Relaxed surfaces of Ni3Fe2 (I4/mmm)

Miller indices refer to the conventional cell with roughly a = 2.5 Å, c = 17.6 Å. A slab's termination, or an adsorbate's site, needn't be the most stable one. Unless it was free, the lattice is the bulk crystal's, which may come from another functional.

A (118) slab (16 Fe and 24 Ni atoms, net moment 65 μB), relaxed in r2SCAN with the first 16 atoms held:
40
Lattice="3.5388 0 0 1.7694 11.2998 0 0 0 24.9048" pbc="T T F"
Ni 1.769 4.102 10.366
Ni 1.769 1.656 10.67
Fe 3.539 10.464 10.938
Ni 3.539 7.975 11.208
Fe 3.539 5.486 11.478
Ni 3.539 2.994 11.746
Ni 3.539 0.548 12.05
Fe 1.769 9.356 12.317
Ni 1.769 6.867 12.587
Fe 1.769 4.377 12.857
Ni 1.769 1.886 13.125
Ni 3.539 10.739 13.429
Fe 3.539 8.247 13.697
Ni 3.539 5.758 13.967
Fe 3.539 3.269 14.236
Ni 3.539 0.778 14.504
Ni 3.539 0.049 7.227
Fe 1.769 8.865 7.433
Ni 1.769 6.321 7.725
Ni 1.769 3.864 7.994
Fe 1.769 1.431 8.198
Ni 3.539 10.2 8.407
Fe 3.539 7.681 8.708
Ni 3.539 5.188 8.925
Ni 3.539 2.739 9.22
Fe 3.539 0.264 9.606
Ni 1.769 9.081 9.818
Fe 1.769 6.592 10.115
Ni 1.769 9.636 14.789
Fe 1.769 7.142 15.052
Ni 1.769 4.654 15.34
Fe 1.769 2.184 15.629
Ni 3.539 11.008 15.961
Ni 3.539 8.551 16.24
Fe 3.539 6.049 16.473
Ni 3.539 3.527 16.71
Fe 3.539 1.05 16.919
Ni 1.769 9.861 17.155
Ni 1.769 7.416 17.436
Fe 1.769 4.805 17.699

A (103) slab (10 Fe and 15 Ni atoms, net moment 39.8 μB), relaxed in r2SCAN:
25
Lattice="2.5023 0 0 -1.2512 9.575 0 0 0 25.1721" pbc="T T F"
Ni 0 3.217 7.184
Fe 1.251 1.169 7.549
Ni 1.251 8.634 8.017
Fe 0 6.511 8.401
Ni 1.251 4.42 8.861
Ni 0 2.291 9.381
Fe 1.251 0.138 9.851
Ni 1.251 7.573 10.263
Fe 0 5.474 10.764
Ni 1.251 3.367 11.21
Ni 0 1.299 11.678
Fe 0 8.742 12.113
Ni 1.251 6.632 12.586
Fe 0 4.522 13.059
Ni 1.251 2.391 13.494
Ni 0 0.322 13.962
Fe 0 7.79 14.408
Ni 1.251 5.691 14.909
Fe 0 3.551 15.321
Ni 1.251 1.398 15.791
Ni 1.251 8.845 16.311
Fe 0 6.753 16.771
Ni 1.251 4.631 17.155
Fe 0 2.52 17.623
Ni 1.251 0.472 17.988

A (102) slab (18 Fe and 27 Ni atoms, net moment 72.1 μB), relaxed in r2SCAN:
45
Lattice="2.5023 0 0 0 18.3142 0 0 0 24.7365" pbc="T T F"
Fe 0 6.727 7.216
Ni 1.251 12.164 7.432
Ni 0 17.592 7.613
Ni 1.251 4.687 7.845
Fe 0 10.171 8.063
Fe 1.251 15.596 8.321
Ni 0 2.716 8.567
Ni 1.251 8.159 8.727
Ni 0 13.563 8.946
Fe 1.251 0.684 9.167
Fe 0 6.076 9.488
Ni 1.251 11.554 9.732
Ni 0 16.978 9.971
Ni 1.251 4.018 10.216
Fe 0 9.498 10.457
Fe 1.251 14.905 10.685
Ni 0 1.996 10.927
Ni 1.251 7.444 11.159
Ni 0 12.854 11.403
Fe 1.251 18.296 11.68
Fe 0 5.401 11.903
Ni 1.251 10.875 12.142
Ni 0 16.263 12.368
Ni 1.251 3.337 12.595
Fe 0 8.81 12.833
Fe 1.251 14.229 13.057
Ni 0 1.357 13.334
Ni 1.251 6.767 13.577
Ni 0 12.215 13.81
Fe 1.251 17.621 14.052
Fe 0 4.713 14.279
Ni 1.251 10.194 14.52
Ni 0 15.548 14.766
Ni 1.251 2.657 15.005
Fe 0 8.136 15.248
Fe 1.251 13.527 15.569
Ni 0 0.649 15.79
Ni 1.251 6.053 16.009
Ni 0 11.495 16.169
Fe 1.251 16.93 16.415
Fe 0 4.041 16.673
Ni 1.251 9.524 16.891
Ni 0 14.934 17.124
Ni 1.251 2.048 17.305
Fe 0 7.484 17.521

A (217) slab (22 Fe and 33 Ni atoms, net moment 88.6 μB), relaxed in r2SCAN:
55
Lattice="5.5954 0 0 0.5595 9.6401 0 0 0 25.2018" pbc="T T F"
Ni 1.069 6.513 7.234
Fe 5.131 4.52 7.4
Ni 3.32 2.792 7.576
Fe 1.78 0.77 7.788
Ni 0.537 8.726 8.008
Ni 4.459 6.837 8.129
Fe 2.738 5.034 8.25
Ni 1.12 3.12 8.497
Fe 4.985 1.369 8.593
Ni 3.96 9.117 8.932
Ni 2.264 7.369 9.064
Fe 0.564 5.487 9.353
Ni 4.479 3.641 9.533
Fe 2.811 1.787 9.764
Ni 1.678 9.607 9.953
Ni 5.606 7.781 10.167
Fe 3.916 5.947 10.363
Ni 2.241 4.097 10.545
Fe 0.559 2.251 10.769
Ni 4.483 0.41 10.954
Ni 3.36 8.25 11.153
Fe 1.686 6.401 11.366
Ni 5.595 4.543 11.583
Fe 3.912 2.705 11.793
Ni 2.237 0.854 12.005
Ni 1.125 8.7 12.185
Fe 5.037 6.843 12.395
Ni 3.357 5.001 12.601
Fe 1.678 3.16 12.807
Ni 5.589 1.303 13.017
Ni 4.477 9.149 13.197
Fe 2.802 7.298 13.409
Ni 1.119 5.46 13.619
Fe 5.028 3.602 13.836
Ni 3.355 1.753 14.048
Ni 2.232 9.593 14.248
Fe 0.56 7.752 14.433
Ni 4.474 5.905 14.657
Fe 2.799 4.056 14.839
Ni 1.108 2.222 15.034
Ni 5.037 0.396 15.249
Fe 3.903 8.216 15.438
Ni 2.235 6.362 15.669
Fe 0.556 4.516 15.848
Ni 4.451 2.634 16.138
Ni 2.754 0.886 16.27
Fe 1.729 8.634 16.609
Ni 5.595 6.883 16.704
Fe 3.976 4.969 16.952
Ni 2.255 3.166 17.073
Ni 0.582 1.277 17.194
Fe 4.934 9.233 17.414
Ni 3.395 7.211 17.626
Fe 1.584 5.483 17.802
Ni 5.645 3.49 17.968

A (307) slab (28 Fe and 42 Ni atoms, net moment 112.3 μB), relaxed in r2SCAN with the first 27 atoms held:
70
Lattice="2.5023 0 0 -1.2512 27.8393 0 0 0 26.1778" pbc="T T F"
Ni 1.251 7.968 11.029
Fe 1.251 0.501 11.19
Ni 0 20.876 11.353
Ni 0 13.357 11.497
Fe 0 5.893 11.659
Ni 1.251 26.265 11.821
Fe 1.251 18.798 11.982
Ni 1.251 11.334 12.144
Ni 1.251 3.815 12.289
Fe 0 24.19 12.451
Ni 0 16.723 12.612
Fe 0 9.256 12.774
Ni 0 1.792 12.936
Ni 1.251 22.112 13.08
Fe 1.251 14.648 13.243
Ni 1.251 7.18 13.404
Fe 0 27.553 13.565
Ni 0 20.089 13.728
Ni 0 12.569 13.872
Fe 0 5.105 14.034
Ni 1.251 25.478 14.196
Fe 1.251 18.01 14.357
Ni 1.251 10.546 14.52
Ni 1.251 3.027 14.664
Fe 0 23.403 14.826
Ni 0 15.935 14.988
Fe 0 8.468 15.149
Ni 1.251 27.802 7.141
Fe 0 25.776 7.739
Ni 0 18.275 7.93
Ni 0 3.3 8.273
Ni 1.251 23.7 8.376
Fe 1.251 16.244 8.536
Ni 1.251 8.715 8.719
Fe 1.251 1.288 8.773
Ni 0 21.676 9.005
Ni 0 14.16 9.173
Fe 0 6.677 9.306
Fe 1.251 19.621 9.546
Ni 1.251 27.051 9.452
Ni 1.251 12.135 9.8
Ni 1.251 4.624 9.851
Fe 0 24.965 10.105
Ni 0 17.533 10.239
Fe 0 10.074 10.318
Ni 0 2.577 10.555
Ni 1.251 22.891 10.703
Fe 1.251 15.435 10.891
Ni 0 0.997 15.294
Ni 1.251 21.35 15.467
Fe 1.251 13.874 15.6
Ni 1.251 6.348 15.826
Fe 0 26.75 15.936
Ni 0 19.308 16.082
Ni 0 11.797 16.246
Fe 0 4.303 16.435
Ni 1.251 24.635 16.62
Fe 1.251 17.224 16.724
Ni 1.251 9.758 16.934
Ni 1.251 2.241 16.977
Fe 0 22.6 17.249
Fe 0 7.722 17.405
Ni 0 15.113 17.397
Ni 0 0.241 17.634
Ni 1.251 20.538 17.772
Fe 1.251 13.081 18.001
Fe 0 26.017 18.185
Ni 0 18.543 18.43
Ni 0 11.07 18.52
Fe 1.251 16.48 18.973

A (101) slab (10 Fe and 15 Ni atoms, net moment 40 μB), relaxed in r2SCAN with the first 9 atoms held:
25
Lattice="2.5023 0 0 -1.2512 8.897 0 0 0 26.0287" pbc="T T F"
Fe 1.251 1.226 11.035
Ni 1.251 4.682 11.526
Ni 1.251 8.193 12.025
Ni 0 2.807 12.524
Fe 0 6.263 13.015
Fe 1.251 0.874 13.513
Ni 1.251 4.331 14.004
Ni 1.251 7.841 14.502
Ni 0 2.455 15.001
Ni 1.251 8.869 7.149
Ni 0 3.469 7.675
Fe 0 6.969 8.074
Fe 1.251 1.571 8.513
Ni 1.251 5.055 8.992
Ni 1.251 8.543 9.552
Ni 0 3.154 10.042
Fe 0 6.608 10.561
Fe 0 5.922 15.473
Fe 1.251 0.511 15.986
Ni 1.251 3.995 16.475
Ni 1.251 7.457 17.027
Ni 0 2.109 17.507
Fe 0 5.566 17.981
Fe 1.251 0.192 18.338
Ni 1.251 3.679 18.84

A (307) slab (28 Fe and 42 Ni atoms, net moment 111.9 μB), relaxed in r2SCAN:
70
Lattice="2.5023 0 0 -1.2512 27.8393 0 0 0 25.0805" pbc="T T F"
Ni 0 13.336 7.23
Fe 0 5.839 7.369
Ni 1.251 26.226 7.46
Fe 1.251 18.807 7.694
Ni 1.251 11.32 7.81
Ni 1.251 3.775 7.91
Fe 0 24.199 8.09
Ni 0 16.728 8.196
Fe 0 9.257 8.359
Ni 0 1.776 8.555
Ni 1.251 22.109 8.646
Fe 1.251 14.691 8.79
Ni 1.251 7.215 8.935
Fe 0 27.555 9.085
Ni 0 20.13 9.293
Ni 0 12.606 9.479
Fe 0 5.103 9.611
Ni 1.251 25.494 9.78
Fe 1.251 17.997 9.919
Ni 1.251 10.541 10.11
Ni 1.251 3.019 10.25
Fe 0 23.38 10.383
Ni 0 15.918 10.568
Fe 0 8.47 10.721
Ni 0 0.978 10.874
Ni 1.251 21.308 11.043
Fe 1.251 13.857 11.236
Ni 1.251 6.393 11.345
Fe 0 26.76 11.528
Ni 0 19.282 11.684
Ni 0 11.772 11.836
Fe 0 4.321 12.001
Ni 1.251 24.678 12.124
Fe 1.251 17.211 12.317
Ni 1.251 9.764 12.476
Ni 1.251 2.235 12.604
Fe 0 22.627 12.763
Ni 0 15.16 12.956
Fe 0 7.678 13.08
Ni 0 0.228 13.245
Ni 1.251 20.557 13.397
Fe 1.251 13.078 13.552
Ni 1.251 5.606 13.736
Fe 0 25.982 13.844
Ni 0 18.531 14.038
Ni 0 11.022 14.206
Fe 0 3.529 14.36
Ni 1.251 23.921 14.513
Fe 1.251 16.459 14.698
Ni 1.251 8.981 14.83
Ni 1.251 1.458 14.971
Fe 0 21.841 15.161
Ni 0 14.344 15.3
Fe 0 6.897 15.469
Ni 1.251 27.232 15.602
Ni 1.251 19.709 15.787
Fe 1.251 12.284 15.995
Ni 1.251 4.785 16.146
Fe 0 25.148 16.29
Ni 0 17.73 16.434
Ni 0 10.223 16.526
Fe 0 2.743 16.722
Ni 1.251 23.111 16.884
Fe 1.251 15.639 16.991
Ni 1.251 8.225 17.171
Ni 1.251 0.68 17.271
Fe 0 21.032 17.386
Ni 0 13.612 17.62
Fe 0 6.16 17.712
Ni 1.251 26.503 17.851

A (219) slab (22 Fe and 33 Ni atoms, net moment 88.6 μB), relaxed in r2SCAN with the first 21 atoms held:
55
Lattice="5.5954 0 0 -1.6786 10.1465 0 0 0 24.6436" pbc="T T F"
Fe 1.119 9.997 10.378
Fe 3.917 4.037 10.563
Ni -0.56 8.179 10.773
Ni 2.238 2.222 10.956
Ni 3.357 6.411 11.139
Fe 0.56 0.406 11.349
Fe 1.679 4.593 11.534
Ni 2.798 8.734 11.744
Ni 0 2.777 11.928
Ni 1.119 6.966 12.111
Fe 3.917 0.962 12.321
Fe -0.56 5.148 12.506
Ni 0.56 9.29 12.716
Ni 3.357 3.332 12.899
Ni -1.119 7.522 13.082
Fe 1.679 1.517 13.293
Fe 2.798 5.703 13.477
Ni 3.917 9.845 13.688
Ni 1.119 3.888 13.871
Ni 2.238 8.077 14.054
Fe 5.036 2.072 14.264
Ni 3.887 10.143 7.183
Ni 1.066 4.275 7.399
Fe 2.296 8.215 7.584
Fe 5.091 2.333 7.721
Ni 0.535 6.554 7.949
Ni 3.368 0.501 8.05
Ni 4.456 4.698 8.26
Fe -0.021 8.871 8.411
Fe 2.749 2.894 8.547
Ni 3.955 7.057 8.83
Ni 1.148 1.103 8.984
Ni 2.266 5.317 9.134
Fe 3.353 9.446 9.418
Fe 0.576 3.487 9.613
Ni 1.682 7.627 9.813
Ni 4.469 1.68 9.965
Ni 0.005 5.845 10.196
Fe 0.547 6.259 14.425
Ni 3.356 0.265 14.625
Ni 4.473 4.433 14.849
Ni -0.01 8.623 15.009
Fe 2.786 2.619 15.218
Fe 3.904 6.787 15.459
Ni 1.095 0.79 15.691
Ni 2.206 5.024 15.828
Ni 3.326 9.184 15.992
Fe 0.612 3.21 16.273
Fe 1.693 7.384 16.39
Ni 4.502 1.413 16.567
Ni -0.027 5.595 16.728
Ni 1.17 9.717 16.868
Fe 3.84 3.81 17.056
Fe -0.567 8.093 17.229
Ni 2.297 1.835 17.427

A (316) slab (28 Fe and 42 Ni atoms, net moment 113 μB), relaxed in r2SCAN with the first 26 atoms held:
70
Lattice="7.9131 0 0 -3.1652 9.1229 0 0 0 24.6922" pbc="T T F"
Ni 1.583 7.346 10.444
Fe 3.957 3.769 10.588
Fe 6.33 0.143 10.746
Ni 5.539 5.689 10.89
Ni 0 2.059 11.049
Ni -0.791 7.552 11.208
Fe 1.583 3.975 11.352
Fe 3.957 0.349 11.51
Ni 3.165 5.895 11.654
Ni 5.539 2.265 11.813
Ni 4.748 7.758 11.972
Fe -0.791 4.181 12.116
Fe 1.583 0.555 12.274
Ni 0.791 6.101 12.418
Ni 3.165 2.471 12.577
Ni 2.374 7.964 12.736
Fe 4.748 4.387 12.88
Fe 7.122 0.761 13.038
Ni -1.583 6.307 13.182
Ni 0.791 2.677 13.341
Ni 0 8.17 13.5
Fe 2.374 4.593 13.644
Fe 4.748 0.966 13.802
Ni 3.957 6.513 13.946
Ni 6.33 2.883 14.105
Ni -2.374 8.376 14.264
Ni 1.577 4.671 7.248
Ni 3.947 1.126 7.316
Ni 3.122 6.59 7.532
Fe 5.721 2.931 7.643
Fe 4.867 8.356 7.791
Ni -0.764 4.897 7.928
Ni 1.613 1.242 8.013
Ni 0.795 6.762 8.209
Fe 3.195 3.184 8.268
Fe 2.356 8.666 8.417
Ni 4.762 5.066 8.555
Ni 7.133 1.356 8.717
Ni -1.551 6.915 8.924
Fe 0.736 3.284 8.977
Fe -0.044 8.838 9.153
Ni 2.375 5.247 9.373
Ni 4.754 1.634 9.51
Ni 3.965 7.136 9.69
Fe 6.321 3.548 9.835
Fe -2.363 9.057 9.993
Ni 0.01 5.449 10.145
Ni 2.376 1.862 10.272
Fe 0.003 4.8 14.409
Fe 2.371 1.163 14.557
Ni 1.571 6.717 14.708
Ni 3.944 3.077 14.867
Ni 3.148 8.605 14.997
Fe 5.522 5.018 15.147
Fe 0.005 1.406 15.315
Ni -0.784 6.956 15.53
Ni 1.591 3.323 15.708
Ni 0.796 8.799 15.829
Fe 3.205 5.193 16.008
Fe 5.585 1.567 16.174
Ni 4.723 7.149 16.202
Ni -0.827 3.574 16.417
Fe 0.772 5.437 16.634
Ni -1.609 9.015 16.554
Fe 3.128 1.777 16.773
Ni 2.39 7.295 16.873
Ni 4.744 3.635 17.067
Ni 7.127 0.011 17.186
Fe -1.81 5.649 17.33
Fe 0.559 1.997 17.493

A (316) slab (28 Fe and 42 Ni atoms, net moment 112.9 μB), relaxed in r2SCAN:
70
Lattice="7.9131 0 0 -3.1652 9.1229 0 0 0 24.6788" pbc="T T F"
Fe 1.871 8.023 7.2
Ni 3.951 4.441 7.393
Ni 6.391 0.936 7.477
Ni 5.501 6.354 7.668
Fe 0.201 2.747 7.755
Fe -0.755 8.181 7.913
Ni 4.001 1.001 8.122
Ni 1.608 4.699 8.06
Fe 5.582 2.977 8.399
Ni 3.209 6.501 8.356
Fe 4.706 8.458 8.522
Ni -0.781 4.853 8.697
Ni 1.585 1.172 8.862
Ni 0.812 6.732 9.019
Fe 3.099 3.075 9.109
Fe 2.393 8.669 9.38
Ni 4.763 5.02 9.545
Ni 7.149 1.466 9.675
Ni -1.569 6.928 9.826
Fe 0.788 3.363 9.988
Fe 0.011 8.863 10.126
Ni 2.387 5.251 10.296
Ni 4.751 1.691 10.398
Ni 3.967 7.151 10.607
Fe 6.348 3.578 10.759
Fe -2.376 9.063 10.885
Ni 0.009 5.498 11.028
Ni 2.379 1.865 11.177
Ni 1.594 7.352 11.352
Fe 3.953 3.769 11.522
Fe 6.334 0.161 11.663
Ni 5.541 5.695 11.803
Ni 0.008 2.059 11.966
Ni -0.789 7.556 12.11
Fe 1.573 3.967 12.285
Fe 3.967 0.357 12.394
Ni 3.163 5.891 12.569
Ni 5.531 2.265 12.713
Ni 4.746 7.752 12.876
Fe -0.795 4.163 13.016
Fe 1.586 0.555 13.157
Ni 0.78 6.095 13.326
Ni 3.16 2.459 13.501
Ni 2.364 7.949 13.651
Fe 4.75 4.384 13.793
Fe 7.104 0.746 13.919
Ni -1.593 6.296 14.072
Ni 0.788 2.633 14.281
Ni -0.013 8.196 14.383
Fe 2.363 4.584 14.553
Fe 4.752 0.962 14.691
Ni 3.943 6.519 14.853
Ni 6.303 2.859 15.004
Ni -2.389 8.427 15.134
Fe -0.019 4.778 15.299
Fe 2.44 1.25 15.57
Ni 1.562 6.715 15.66
Ni 3.955 3.152 15.817
Ni 3.155 8.594 15.982
Fe 5.581 4.989 16.157
Fe -0.043 1.348 16.28
Ni -0.835 6.946 16.323
Ni 1.538 3.323 16.557
Ni 0.765 8.748 16.619
Fe 3.129 5.266 16.766
Fe 5.338 1.577 16.923
Ni 4.786 7.093 17.011
Ni -0.852 3.388 17.202
Ni -1.577 9.006 17.286
Fe 0.503 5.424 17.479

A (213) slab (20 Fe and 30 Ni atoms, net moment 80.6 μB), relaxed in r2SCAN:
50
Lattice="5.5954 0 0 -0.5595 8.9671 0 0 0 24.9046" pbc="T T F"
Ni 5.037 5.56 7.241
Fe 1.246 7.231 7.388
Ni 3.352 0.267 7.601
Fe 5.199 2.023 7.774
Ni 1.072 3.956 8.052
Ni 2.825 5.665 8.225
Fe 4.428 7.599 8.291
Ni 1.132 0.373 8.568
Fe 2.724 2.319 8.682
Ni 4.458 4.039 9.025
Ni 0.549 5.928 9.291
Fe 2.264 7.745 9.519
Ni 4.49 0.659 9.686
Fe 0.583 2.462 9.963
Ni 2.252 4.314 10.163
Ni 3.924 6.115 10.374
Fe -0.008 7.974 10.576
Ni 2.249 0.853 10.775
Fe 3.904 2.68 11.019
Ni -0.001 4.528 11.243
Ni 1.684 6.322 11.472
Fe 3.365 8.181 11.692
Ni 0 1.051 11.905
Fe 1.677 2.884 12.158
Ni 3.357 4.736 12.342
Ni 5.036 6.535 12.563
Fe 1.121 8.388 12.746
Ni 3.357 1.254 13
Fe 5.028 3.09 13.213
Ni 1.114 4.949 13.432
Ni 2.799 6.743 13.661
Fe 4.489 8.592 13.886
Ni 1.108 1.451 14.13
Fe 2.805 3.297 14.328
Ni 4.469 5.156 14.531
Ni 0.546 6.957 14.742
Fe 2.214 8.809 14.942
Ni 4.463 1.645 15.219
Fe 0.534 3.526 15.386
Ni 2.249 5.343 15.614
Ni 3.935 7.233 15.88
Fe 0.074 8.952 16.223
Ni 2.225 1.931 16.336
Fe 3.965 3.672 16.614
Ni -0.028 5.607 16.68
Ni 1.725 7.316 16.852
Fe 3.754 0.282 17.131
Ni 0.005 2.037 17.303
Fe 1.552 4.04 17.517
Ni 3.356 5.711 17.664

A (305) slab (26 Fe and 39 Ni atoms, net moment 104.8 μB), relaxed in r2SCAN with the first 25 atoms held:
65
Lattice="2.5023 0 0 -1.2512 27.1561 0 0 0 25.5057" pbc="T T F"
Fe 1.251 0.859 11.131
Fe 0 6.271 11.126
Ni 1.251 11.734 11.134
Ni 0 17.143 11.128
Ni 1.251 22.553 11.123
Ni 1.251 4.256 11.935
Fe 0 9.719 11.942
Fe 1.251 15.131 11.938
Ni 0 20.594 11.945
Ni 1.251 26.003 11.94
Ni 0 13.116 12.747
Fe 0 23.991 12.75
Ni 0 2.298 12.757
Ni 1.251 7.707 12.752
Fe 1.251 18.579 12.754
Fe 1.251 0.283 13.566
Fe 0 5.695 13.561
Ni 1.251 11.158 13.569
Ni 0 16.567 13.563
Ni 1.251 21.976 13.558
Ni 1.251 3.68 14.37
Fe 0 9.143 14.377
Fe 1.251 14.555 14.373
Ni 0 20.018 14.38
Ni 1.251 25.427 14.375
Ni 1.251 27.128 7.142
Ni 1.251 8.825 7.944
Fe 0 25.16 7.917
Ni 0 3.395 7.981
Fe 1.251 1.434 8.652
Fe 0 6.854 8.718
Ni 1.251 23.146 8.737
Ni 1.251 12.273 8.795
Ni 0 17.688 8.76
Ni 1.251 4.854 9.436
Fe 0 10.308 9.431
Fe 1.251 15.71 9.522
Ni 0 21.185 9.54
Ni 1.251 26.582 9.51
Fe 1.251 19.178 10.236
Ni 0 2.873 10.315
Ni 1.251 8.307 10.317
Ni 0 13.718 10.252
Fe 0 24.562 10.343
Ni 0 1.717 15.175
Ni 1.251 7.088 15.237
Ni 0 12.549 15.178
Fe 1.251 17.992 15.187
Fe 0 23.425 15.165
Fe 0 5.106 16.024
Ni 1.251 10.58 16.043
Ni 0 15.955 16.046
Ni 1.251 21.414 15.99
Fe 0 26.856 15.992
Ni 1.251 3.102 16.744
Fe 0 8.594 16.689
Fe 1.251 13.982 16.822
Ni 0 19.443 16.848
Ni 1.251 24.814 16.85
Ni 0 12.024 17.509
Fe 1.251 17.459 17.502
Ni 0 1.168 17.574
Fe 0 22.843 17.628
Ni 1.251 20.883 18.317
Fe 0 26.316 18.297

A (305) slab (26 Fe and 39 Ni atoms, net moment 104.9 μB), relaxed in r2SCAN:
65
Lattice="2.5023 0 0 -1.2512 27.1561 0 0 0 23.8905" pbc="T T F"
Ni 0 17.703 7.146
Fe 1.251 1.458 7.215
Fe 0 6.822 7.185
Ni 1.251 12.264 7.178
Ni 1.251 23.121 7.228
Ni 1.251 4.808 7.868
Fe 0 10.296 7.886
Fe 1.251 15.733 7.932
Ni 1.251 26.585 7.9
Ni 0 21.167 7.974
Ni 1.251 8.313 8.64
Ni 0 13.726 8.634
Fe 1.251 19.165 8.649
Ni 0 2.907 8.702
Fe 0 24.605 8.661
Fe 1.251 0.842 9.504
Fe 0 6.255 9.473
Ni 1.251 11.746 9.498
Ni 0 17.182 9.526
Ni 1.251 22.586 9.534
Ni 1.251 4.25 10.338
Fe 0 9.721 10.314
Fe 1.251 15.138 10.32
Ni 0 20.566 10.347
Ni 1.251 25.973 10.333
Ni 0 2.28 11.147
Ni 1.251 7.696 11.095
Ni 0 13.115 11.112
Fe 1.251 18.578 11.178
Fe 0 23.988 11.191
Fe 0 5.712 11.938
Ni 1.251 11.17 11.935
Ni 0 16.567 11.945
Fe 1.251 0.266 11.952
Ni 1.251 21.964 11.955
Ni 1.251 3.698 12.744
Fe 0 9.146 12.699
Fe 1.251 14.555 12.713
Ni 0 20.019 12.778
Ni 1.251 25.438 12.795
Ni 0 12.567 13.544
Ni 0 1.728 13.552
Ni 1.251 7.161 13.558
Fe 1.251 17.996 13.571
Fe 0 23.413 13.577
Fe 0 5.135 14.386
Ni 1.251 10.548 14.357
Ni 0 15.952 14.365
Ni 1.251 21.388 14.392
Fe 0 26.879 14.418
Ni 1.251 3.07 15.189
Fe 0 8.529 15.229
Fe 1.251 13.968 15.242
Ni 0 19.408 15.257
Ni 1.251 24.82 15.25
Ni 0 11.967 15.916
Ni 0 1.17 16.022
Ni 1.251 6.549 15.99
Fe 1.251 17.401 15.959
Fe 0 22.838 16.005
Fe 0 4.519 16.676
Ni 1.251 10.013 16.663
Ni 0 15.431 16.745
Ni 1.251 20.87 16.713
Fe 0 26.312 16.706
